Relaxed structures: amorphous La58Zr27Al15 oxide

A learned potential made each cell by melting and quenching, and DFT then relaxed it at 0 K.

A cell of the glass, with its volume free (Al6La22O62Zr10), relaxed in r2SCAN+rVV10:
100
Lattice="11.4005 0 0 0 11.4005 0 0 0 11.4005" pbc="T T T"
O 5.426 10.215 0.215
La 10.16 10.229 0.155
La 4.804 4.221 0.582
Zr 1.339 4.509 0.628
O 3.031 5.662 0.821
La 5.934 7.825 0.856
La 1.905 7.788 1.175
O 8.734 0.544 1.275
La 9.735 6.477 1.284
La 6.385 0.525 1.436
La 1.511 0.883 1.43
O 2.715 10.141 1.435
O 10.93 8.482 1.627
O 1.538 3.13 2.043
O 0.438 5.776 1.992
O 5.371 2.516 2.11
O 5.897 5.521 2.273
O 7.987 7.852 2.337
O 11.023 11.111 2.316
O 9.409 2.945 2.374
O 4.295 8.154 2.595
Zr 9.458 0.942 3.179
Zr 3.4 9.892 3.394
O 5.103 11.085 3.428
O 9.121 5.495 3.535
O 1.592 8.65 3.45
Zr 11.032 9.403 3.51
O 2.402 0.322 3.645
La 7.335 3.831 3.66
O 7.526 1.264 3.829
La 11.29 3.977 3.75
La 4.06 1.995 4.121
O 11.016 1.749 4.191
La 4.83 6.505 4.188
Zr 8.339 7.29 4.205
O 9.162 10.382 4.25
O 10.386 7.717 4.427
O 6.523 8.282 4.882
O 5.268 3.759 4.958
O 2.724 5.929 5.034
La 6.832 10.648 4.984
O 2.1 3.091 5.055
O 7.083 5.836 5.333
O 3.433 9.192 5.354
O 0.354 9.947 5.436
La 1.17 0.871 5.746
O 8.859 3.317 5.706
La 1.451 7.765 5.712
Al 2.121 4.569 6.005
O 0.377 5.023 6.212
O 8.666 7.731 6.329
O 3.739 0.639 6.397
La 9.321 5.457 6.663
La 9.841 9.772 6.847
O 10.453 0.719 6.871
O 7.852 0.034 6.994
Zr 6.659 7.626 6.962
Zr 8.761 1.878 7.074
La 5.454 4.371 7.124
O 4.901 6.678 7.127
O 5.769 9.591 7.097
Zr 3.858 10.164 7.136
O 2.916 4.525 7.593
O 7.035 2.607 7.922
O 1.16 2.139 8.02
O 0.123 8.292 8.037
O 2.757 8.595 8.025
O 1.396 10.965 8.078
O 7.263 5.724 8.15
O 7.623 8.47 8.624
O 10.223 5.83 8.662
O 9.822 2.438 8.791
La 0.516 4.191 8.833
Al 1.343 9.364 8.778
Zr 11.201 0.79 8.879
La 3.25 1.846 9.031
O 9.914 10.644 9.124
O 4.332 10.903 9.056
La 6.81 10.665 9.216
La 3.486 6.558 9.278
Al 11.141 7.135 9.335
O 5.005 3.276 9.524
Al 6.643 2.7 9.617
Al 7.098 5.572 9.904
O 1.195 6.425 10.036
Al 8.444 8.131 10.113
O 2.218 3.6 10.415
O 5.465 5.991 10.436
O 7.016 1.272 10.522
O 10.143 7.971 10.47
O 1.415 9.574 10.507
O 7.449 3.968 10.553
O 11.218 1.057 10.922
O 3.796 8.168 10.947
Zr 3.544 10.234 10.915
O 7.918 6.694 10.951
O 7.919 9.502 11.049
O 3.115 0.849 11.128
O 10.858 4.317 11.205
La 9.341 2.573 11.381

A cell of the glass, with its volume free (Al6La22O62Zr10), relaxed in r2SCAN+rVV10:
100
Lattice="11.2612 0 0 0 11.2612 0 0 0 11.2612" pbc="T T T"
O 9.384 0.472 0.031
O 1.788 9.866 0.039
O 4.295 8.45 0.05
O 3.698 1.377 0.198
Zr 0.029 10.912 0.249
La 3.319 5.919 0.273
Zr 3.682 10.614 0.299
O 7.952 3.851 0.542
O 1.16 7.113 0.495
Zr 7.543 11.207 0.767
La 5.918 2.786 1.08
Zr 6.191 8.31 1.079
O 8.051 9.247 1.118
La 10.424 6.072 1.166
O 5.629 10.395 1.17
O 0.604 1.38 1.305
O 5.632 6.254 1.33
O 2.084 4.054 1.366
La 9.731 2.594 1.584
O 7.707 1.356 2.077
O 10.931 10.029 2.135
O 2.928 10.71 2.249
O 8.352 6.745 2.346
La 1.666 8.517 2.391
La 2.791 2.045 2.461
O 3.248 6.647 2.623
Al 4.971 6.642 2.94
O 9.924 4.526 3.042
O 5.555 8.288 3.02
O 5.013 1.452 3.249
O 6.754 3.809 3.193
O 11.171 7.292 3.296
La 8.984 8.791 3.4
Zr 8.171 5.284 3.761
La 4.736 10.409 3.791
O 9.777 1.629 3.926
O 3.719 3.852 3.907
La 1.812 5.172 3.919
La 0.33 0.159 4.032
Al 5.39 4.063 4.315
O 5.625 5.827 4.338
O 7.274 10.458 4.345
La 7.36 1.596 4.417
O 1.431 2.271 4.495
O 2.316 10.311 4.878
O 8.441 6.773 5.193
O 2.238 7.087 5.198
O 10.308 9.697 5.234
O 8.349 3.907 5.407
O 5.735 3.002 5.666
La 10.535 3.053 5.728
O 4.688 9.121 5.786
La 0.045 7.372 5.934
O 0.535 4.961 5.955
La 3.373 2.301 6.097
La 4.396 6.856 6.333
O 4.703 0.245 6.553
La 6.848 10.099 6.642
Zr 3.022 10.054 6.726
O 10.86 0.776 6.817
O 3.122 4.74 6.89
Al 8.046 6.876 6.948
Al 10.524 10.258 6.911
O 7.368 1.469 7.207
Zr 7.205 3.674 7.182
O 5.717 5.077 7.167
O 2.269 0.564 7.369
O 6.623 7.837 7.411
O 0.749 9.365 7.394
O 9.48 7.75 7.501
Al 1.523 4.752 7.658
O 0.939 3.041 7.829
O 9.07 10.43 7.879
Al 0.839 1.265 7.987
O 9.362 3.304 8.044
O 8.163 5.474 8.049
O 3.333 8.365 8.01
O 0.372 6.037 8.291
O 3.661 2.573 8.514
Zr 4.408 4.45 8.692
La 5.262 1.01 8.893
La 8.957 1.248 8.974
O 6.322 3.398 9.008
O 6.516 10.01 9.03
Zr 10.068 5.008 9.06
O 4.677 6.442 9.344
Zr 5.056 8.531 9.309
O 2.372 4.85 9.401
La 1.287 8.257 9.522
La 8.673 8.671 9.487
O 3.963 10.376 9.534
O 0.36 0.948 9.651
O 10.696 9.348 10.289
La 6.951 5.41 10.434
O 9.302 6.373 10.356
La 1.754 2.879 10.508
O 6.717 7.752 10.453
O 6.831 1.16 10.651
O 10.771 4.045 10.702
O 4.705 4.157 10.875

A cell of the glass, with its volume free (Al5La23O64Zr11), relaxed in r2SCAN+rVV10:
103
Lattice="11.5426 0 0 0 11.5426 0 0 0 11.5426" pbc="T T T"
O 6.724 11.176 0.086
O 9.156 3.084 0.154
O 0.659 6.502 0.251
O 4.107 7.521 0.312
La 2.97 0.34 0.441
O 5.594 4.702 0.428
O 0.159 1.021 0.5
La 3.242 5.262 0.62
O 10.434 8.716 0.685
La 6.308 2.53 1.006
O 1.689 9.402 0.966
O 7.679 8.794 1.508
Zr 9.949 1.7 1.608
La 6.737 6.333 1.645
O 4.499 10.136 1.704
O 9.467 11.224 1.69
O 9.181 6.312 1.789
Al 9.271 8.082 1.862
Zr 3.327 8.47 1.969
O 10.989 3.692 2.073
O 2.346 6.603 2.419
O 8.152 1.811 2.514
La 0.092 10.457 2.522
La 6.982 11.021 2.458
O 3.586 3.795 2.619
O 2.221 0.43 2.726
La 1.451 2.633 2.872
La 11.508 6.113 2.868
O 4.961 7.467 2.933
O 5.257 1.263 2.971
O 6.55 4.093 3.002
O 11.011 1.25 3.344
O 10.132 8.548 3.308
Zr 4.994 3.17 3.939
La 8.711 3.824 3.921
O 2.859 9.075 3.902
O 7.227 7.023 4.289
Al 5.833 8.167 4.279
La 3.805 11.303 4.27
O 6.117 9.903 4.457
La 3.109 6.135 4.581
O 0.714 7.321 4.618
O 1.605 4.304 4.658
O 10.149 5.36 4.664
O 0.675 10.531 4.871
O 3.226 2.108 5.106
O 4.905 4.786 5.259
La 9.71 7.583 5.411
Zr 1.569 8.876 5.526
O 5.767 2.134 5.628
La 10.668 0.573 5.696
O 4.983 7.561 5.736
O 9.045 2.271 5.808
Al 1.95 3.115 5.904
Zr 6.461 6.017 6.022
O 7.705 4.459 6.051
O 0.411 2.439 6.309
O 9.443 10.123 6.469
O 3.079 9.56 6.688
Al 4.332 2.218 6.812
O 2.199 6.901 6.796
O 7.786 7.637 6.795
La 7.079 9.98 6.944
Zr 7.327 2.482 6.965
O 0.127 8.67 7.065
La 10.38 4.002 7.165
O 4.096 0.589 7.439
O 2.918 3.271 7.367
O 10.319 6.267 7.423
O 7.347 0.637 7.719
O 11.432 0.04 7.979
O 5.96 6.129 7.987
La 4.079 7.684 8.008
O 5.509 2.815 8.069
Zr 0.652 6.884 8.156
Zr 10.474 9.778 8.249
La 2.425 10.939 8.377
O 8.393 3.52 8.534
O 5.691 9.292 8.676
O 0.775 4.904 8.774
La 8.344 7.07 8.935
O 8.586 9.421 8.969
Zr 2.174 3.546 9.358
O 1.892 8.034 9.393
La 5.627 0.721 9.489
O 10.713 2.839 9.519
O 10.756 7.831 9.473
O 1.849 1.451 9.63
La 5.928 4.509 9.663
O 3.614 4.825 9.772
Zr 11.406 0.951 9.991
Al 8.794 2.479 10.016
O 9.333 0.77 10.185
O 11.422 10.326 10.17
O 3.803 10.656 10.232
O 7.027 2.403 10.362
O 7.016 6.959 10.755
Zr 0.58 8.363 11.051
La 5.589 9.081 11.059
O 4.438 1.87 11.237
La 8.912 10.266 11.185
La 10.978 4.56 11.299
O 1.592 3.719 11.36

A cell of the glass, with its volume free (Al6La22O62Zr10), relaxed in r2SCAN+rVV10:
100
Lattice="11.3361 0 0 0 11.3361 0 0 0 11.3361" pbc="T T T"
O 1.5 9.972 0.436
O 8.845 2.722 0.527
O 4.332 6.08 0.501
La 6.027 10.382 0.583
O 6.786 4.79 0.751
La 9.159 5.05 1.036
La 10.72 11.093 1.015
O 4.165 3.232 1.14
O 6.858 8.2 1.172
O 8.422 10.707 1.295
O 6.096 1.308 1.545
Al 3.088 7.067 1.46
O 4.004 8.724 1.458
O 10.424 8.695 1.503
O 2.82 0.607 2.146
Zr 5.224 4.903 2.063
O 0.054 5.085 2.223
Zr 8.465 8.682 2.238
O 0.012 1.993 2.339
Zr 2.376 9.801 2.27
La 8.231 1.682 2.536
O 1.808 7.886 2.461
Zr 4.467 1.847 2.668
O 8.931 6.713 2.759
O 3.641 6.073 2.887
Al 11.003 3.602 3.037
O 9.26 3.714 3.292
O 0.662 10.598 3.289
O 6.294 6.006 3.36
La 11.204 7.132 3.437
O 7.034 9.538 3.411
O 5.275 3.488 3.619
Zr 1.325 1.323 3.736
La 5.336 7.984 3.859
O 5.287 0.578 4.167
O 3.001 2.283 4.222
O 9.65 0.396 4.359
O 9.761 9.078 4.352
O 3.166 9.788 4.351
O 0.548 3.328 4.545
La 2.679 4.754 4.545
La 8.042 5.326 4.751
Al 10.914 10.521 4.774
O 7.644 2.054 5.066
Al 4.324 10.833 5.185
La 7.509 10.874 5.236
O 10.122 6.408 5.432
O 0.684 0.672 5.534
O 1.488 6.51 5.509
O 5.471 9.576 5.63
O 7.573 7.425 5.726
La 5.566 2.405 5.931
La 9.919 2.203 6.017
O 4.331 6.872 6.191
Zr 9.416 8.141 6.233
O 11.286 9.567 6.333
O 3.898 0.552 6.518
O 3.531 3.922 6.508
La 2.434 8.414 6.464
O 9.042 4.329 6.809
O 6.205 4.5 6.93
La 2.181 2.016 7.218
O 8.289 9.602 7.153
La 0.101 5.45 7.295
O 6.469 0.407 7.372
La 6.113 8.314 7.493
O 0.198 3.184 7.598
Zr 4.385 5.399 7.688
O 10.033 0.684 7.917
Al 7.675 4.38 7.909
O 4.023 9.579 7.98
O 10.023 7.347 8.096
Zr 0.115 10.493 8.301
O 2.416 5.62 8.492
Zr 4.807 0.108 8.589
O 1.695 0.233 8.661
O 1.272 8.712 8.685
O 7.586 5.945 8.757
O 3.969 1.852 8.974
O 7.865 3.059 9.029
O 4.711 7.071 8.975
La 8.171 10.955 9.051
Al 9.184 6.373 9.285
O 4.716 4.49 9.565
La 10.333 2.776 9.708
O 10.379 5.142 9.664
O 6.523 9.204 9.736
O 10.332 9.966 9.91
La 3.217 8.785 10.009
O 6.374 0.6 10.081
Zr 2.905 5.052 10.385
O 1.752 3.5 10.457
O 4.042 10.851 10.525
La 6.186 2.804 10.66
La 6.359 6.854 10.706
O 0.103 1.142 10.756
La 11.247 7.978 10.787
La 2.387 1.276 10.896
O 8.965 7.015 10.896
O 2.036 6.826 11.285

A cell of the glass, with its volume free (Al6La22O62Zr10), relaxed in r2SCAN+rVV10:
100
Lattice="11.5617 0 0 0 11.5617 0 0 0 11.5617" pbc="T T T"
O 3.232 0.703 0.033
O 1.705 3.08 0
Al 1.694 8.783 0.021
O 5.793 1.172 0.104
La 10.871 3.046 0.123
O 8.141 7.537 0.057
Zr 4.816 10.894 0.106
O 6.849 10.087 0.211
O 6.219 3.792 0.395
O 9.522 4.95 0.393
O 5.61 6.654 0.368
O 3.308 9.41 0.453
O 1.515 7.102 0.602
O 0.35 9.658 0.842
La 1.303 0.353 1.238
Zr 7.249 2.252 1.154
La 4.049 2.744 1.179
O 3.143 4.954 1.325
Al 6.986 7.167 1.335
O 10.713 1.056 1.539
La 3.779 7.133 1.984
O 9.123 9.816 2.016
O 10.38 6.989 2.214
Zr 7.174 10.16 2.275
O 8.443 3.361 2.364
O 7.606 5.947 2.374
O 5.123 11.117 2.374
O 7.698 0.651 2.453
O 11.187 3.879 2.528
O 6.255 8.333 2.457
Zr 9.55 5.203 2.599
O 2.538 1.839 2.784
O 5.75 2.552 2.908
La 11.026 9.069 3.154
O 1.033 10.938 3.373
La 9.683 1.793 3.508
La 1.506 3.56 3.843
O 4.876 6.172 3.85
O 3.118 8.486 3.915
La 6.58 4.648 3.977
La 3.299 10.87 4.018
Zr 6.296 0.938 4.089
O 6.889 10.481 4.393
O 8.987 4.999 4.564
O 0.142 2.027 4.683
Al 0.376 0.292 4.764
O 11.515 7.477 4.819
O 10.32 11.18 4.849
La 5.499 8.361 4.893
O 7.736 1.937 5.002
O 4.592 1.039 5.203
La 1.996 7.278 5.742
O 1.771 0.102 5.761
O 2.14 4.842 6.114
O 7.304 7.641 6.101
La 9.674 6.757 6.218
O 4.291 10.025 6.254
O 6.426 4.879 6.558
La 8.726 10.847 6.645
La 8.36 3.213 6.959
O 4.486 7.182 7.026
Zr 4.632 0.306 7.099
O 6.594 0.316 7.24
O 9.791 8.918 7.168
O 1.626 9.12 7.172
Al 1.539 10.865 7.241
O 9.917 4.738 7.385
La 4.187 4.327 7.483
Zr 6.405 6.667 7.618
O 0.148 6.964 7.709
O 9.382 1.22 7.937
La 0.52 4.616 8.024
O 11.499 10.993 7.953
O 4.336 2.115 8.082
O 0.533 2.285 8.336
O 2.832 11.361 8.266
Zr 11.387 8.812 8.427
Al 10.968 0.982 8.662
La 3.59 9.008 8.748
O 8.091 6.914 8.799
O 7.411 3.208 8.979
O 5.569 5.437 9.214
O 2.693 4.26 9.28
O 8.227 10.514 9.346
O 5.817 8.067 9.419
La 6.988 0.971 9.522
La 2.474 1.797 9.579
O 4.981 10.847 9.659
Zr 7.821 8.649 9.948
O 1.382 8.922 9.868
O 10.041 8.776 10.062
O 3.323 6.821 10.245
Al 5.028 6.705 10.302
O 11.311 0.787 10.41
O 0.252 5.181 10.422
La 7.589 4.854 10.486
Zr 2.151 5.243 11.082
O 8.596 1.756 11.292
La 10.65 7.003 11.509
La 9.734 10.979 11.522

A cell of the glass, with its volume free (Al6La22O64Zr11), relaxed in r2SCAN+rVV10:
103
Lattice="11.558 0 0 0 11.558 0 0 0 11.558" pbc="T T T"
Zr 3.338 8.284 0.019
O 11.082 1.581 0.247
Zr 4.396 0.432 0.549
O 1.587 9.281 0.591
O 5.554 5.25 0.734
O 4.419 9.904 0.804
Al 6.355 6.885 1.035
O 7.012 8.672 1.044
La 9.307 8.889 0.988
La 0.226 3.77 1.064
O 2.573 3.949 1.091
O 8.089 6.234 1.066
La 7.103 3.641 1.267
O 2.778 6.917 1.315
O 10.729 7.004 1.635
O 8.849 11.173 1.631
La 0.668 11.511 1.646
O 5.901 0.489 2.07
O 9.828 4.031 2.433
O 3.126 0.443 2.61
Al 7.623 0.442 2.568
O 5.228 3.27 2.696
La 3.868 5.211 2.65
O 5.61 7.121 2.67
La 1.106 7.881 2.671
Zr 9.415 6.052 2.843
O 11.121 9.727 2.781
La 5.635 9.539 2.905
O 11.095 1.434 3.129
O 8.147 2.008 3.068
Al 9.757 2.559 3.471
O 0.961 3.925 3.647
O 8.427 7.833 3.609
O 3.144 9.18 3.641
Zr 4.742 1.728 3.775
O 7.779 5.08 3.831
O 7.445 10.834 3.906
Al 3.072 10.872 4.02
O 2.296 6.48 4.143
Zr 6.683 6.686 4.398
O 10.667 6.459 4.464
La 9.575 9.97 4.479
O 4.665 11.25 4.675
O 3.289 2.469 4.888
La 0.979 2.021 4.955
O 5.037 5.682 4.963
O 1.661 11.232 4.991
O 6.016 2.07 5.294
O 9.932 2.708 5.26
O 5.901 8.441 5.311
La 0.902 5.26 5.431
La 3.622 7.642 5.56
La 7.38 3.826 5.958
La 6.605 11.468 6.107
O 8.995 11.53 6.224
O 7.542 6.387 6.364
O 11.161 9.384 6.359
La 9.83 7.181 6.517
Al 9.717 1.525 6.613
O 8.339 9.003 6.822
Zr 1.126 10.623 6.868
O 11.39 0.871 6.984
O 1.573 3.671 7.013
La 3.895 2.938 7.138
O 2.846 9.501 7.247
O 2.093 6.864 7.298
Zr 6.578 8.034 7.341
O 8.335 2.282 7.425
O 5.19 1.051 7.811
O 5.928 3.897 7.832
O 5.888 9.962 7.913
O 2.436 0.524 8
O 10.552 5.742 8.02
O 4.665 7.359 7.961
Al 3.006 8.039 8.433
La 9.544 10.261 8.425
Zr 4.114 11.012 8.508
O 0.462 10.236 8.869
La 1.153 5.225 9.006
O 7.301 7.443 9.148
O 9.778 0.848 9.341
La 6.939 2.189 9.347
O 3.585 4.317 9.44
La 0.584 1.209 9.5
La 5.568 5.559 9.649
O 3.7 9.294 9.668
O 1.97 7.557 9.927
O 1.315 3.173 10.222
La 9.239 5.898 10.157
O 10.259 8.16 10.172
O 7.468 4.312 10.257
O 5.122 11.5 10.257
Zr 0.441 9.011 10.441
La 6.276 9.416 10.47
O 8.364 10.406 10.469
O 11.16 5.117 10.869
Zr 3.2 3.108 11.036
O 5.196 7.444 11.216
Zr 9.352 0.53 11.344
O 2.587 1.043 11.376
O 5.039 2.321 11.417
O 10.967 10.514 11.408
O 7.872 1.798 11.512
